Relaxed crystal structures

RbPbVO4 (P21/m), relaxed in r2SCAN:
{"group": "P2_1/m", "cell": {"a": 6.158, "b": 5.869, "c": 8.104, "beta": 96.68}, "sites": [["Rb", "2e", 0.2187, 0.25, 0.1467], ["Pb", "2e", 0.7234, 0.25, 0.5217], ["V", "2e", 0.2366, 0.25, 0.6732], ["O", "2e", 0.0475, 0.25, 0.8069], ["O", "2e", 0.1004, 0.25, 0.4745], ["O", "4f", 0.4025, 0.0109, 0.6889]]}

RbPbVO4 (P-1), no spin, relaxed in r2SCAN:
{"group": "P-1", "cell": {"a": 6.256, "b": 6.024, "c": 7.957, "alpha": 84.47, "beta": 98.69, "gamma": 96.8}, "sites": [["Rb", "2i", 0.2389, 0.2373, 0.1406], ["Pb", "2i", 0.7277, 0.2781, 0.525], ["V", "2i", 0.233, 0.2191, 0.6662], ["O", "2i", 0.0478, 0.1706, 0.8014], ["O", "2i", 0.0919, 0.276, 0.4651], ["O", "2i", 0.3893, -0.0007, 0.6663], ["O", "2i", 0.4044, 0.461, 0.7041]]}

AgPbVO4 (P-1), relaxed in r2SCAN:
{"group": "P-1", "cell": {"a": 6.771, "b": 5.946, "c": 6.866, "alpha": 96.56, "beta": 82.05, "gamma": 98.59}, "sites": [["Ag", "2i", 0.0048, 0.2394, 0.1337], ["Pb", "2i", 0.6734, 0.2679, 0.6014], ["V", "2i", 0.1671, 0.2671, 0.6411], ["O", "2i", -0.0215, 0.2421, 0.8338], ["O", "2i", 0.0506, 0.2615, 0.4356], ["O", "2i", 0.3245, 0.0571, 0.6187], ["O", "2i", 0.3233, 0.5207, 0.6652]]}

NaPbVO4 (P-1), no spin, relaxed in r2SCAN:
{"group": "P-1", "cell": {"a": 6.04, "b": 5.904, "c": 7.203, "alpha": 86.65, "beta": 106.78, "gamma": 99.36}, "sites": [["Na", "2i", 0.2156, 0.1945, 0.164], ["Pb", "2i", 0.7419, 0.2871, 0.5389], ["V", "2i", 0.2866, 0.2235, 0.6948], ["O", "2i", 0.1025, 0.1754, 0.8361], ["O", "2i", 0.1112, 0.2597, 0.4609], ["O", "2i", 0.4522, 0.0086, 0.6956], ["O", "2i", 0.473, 0.4796, 0.7333]]}

RbPbVO4 (P63), relaxed in r2SCAN:
{"group": "P6_3", "cell": {"a": 6.039, "c": 8.477}, "sites": [["Rb", "2a", 0, 0, 0], ["Pb", "2b", "1/3", "2/3", 0.239], ["V", "2b", "1/3", "2/3", 0.6992], ["O", "2b", "1/3", "2/3", 0.4957], ["O", "6c", 0.09, 0.7112, 0.763]]}

KPbVO4 (P21), no spin, relaxed in r2SCAN:
{"group": "P2_1", "cell": {"a": 5.72, "b": 8.136, "c": 6.123, "beta": 119.36}, "sites": [["K", "2a", -0.0253, 0.43, -0.0113], ["Pb", "2a", 0.6438, 0.1998, 0.3021], ["V", "2a", 0.3226, 0.2269, 0.6567], ["O", "2a", 0.3958, 0.433, 0.7104], ["O", "2a", 0.2526, 0.1822, 0.3559], ["O", "2a", 0.597, 0.1264, 0.8718], ["O", "2a", 0.0505, 0.1797, 0.6939]]}

KPbVO4 (Ama2), relaxed in r2SCAN:
{"group": "Ama2", "cell": {"a": 7.602, "b": 10.161, "c": 6.183}, "sites": [["K", "4a", 0, 0, 0], ["Pb", "4b", 0.25, 0.204, 0.4842], ["V", "4b", 0.25, 0.3588, 0.9623], ["O", "4b", 0.25, 0.0041, 0.3123], ["O", "4b", 0.25, 0.3909, 0.2354], ["O", "8c", 0.0691, 0.2705, 0.8898]]}

TlPbVO4 (Ama2), relaxed in r2SCAN:
{"group": "Ama2", "cell": {"a": 7.239, "b": 13.029, "c": 5.451}, "sites": [["Tl", "4a", 0, 0, 0], ["Pb", "4b", 0.25, 0.2086, 0.479], ["V", "4b", 0.25, 0.3741, 0.9252], ["O", "4b", 0.25, 0.0017, 0.3543], ["O", "4b", 0.25, 0.3513, 0.2361], ["O", "8c", 0.0626, 0.3193, 0.7818]]}
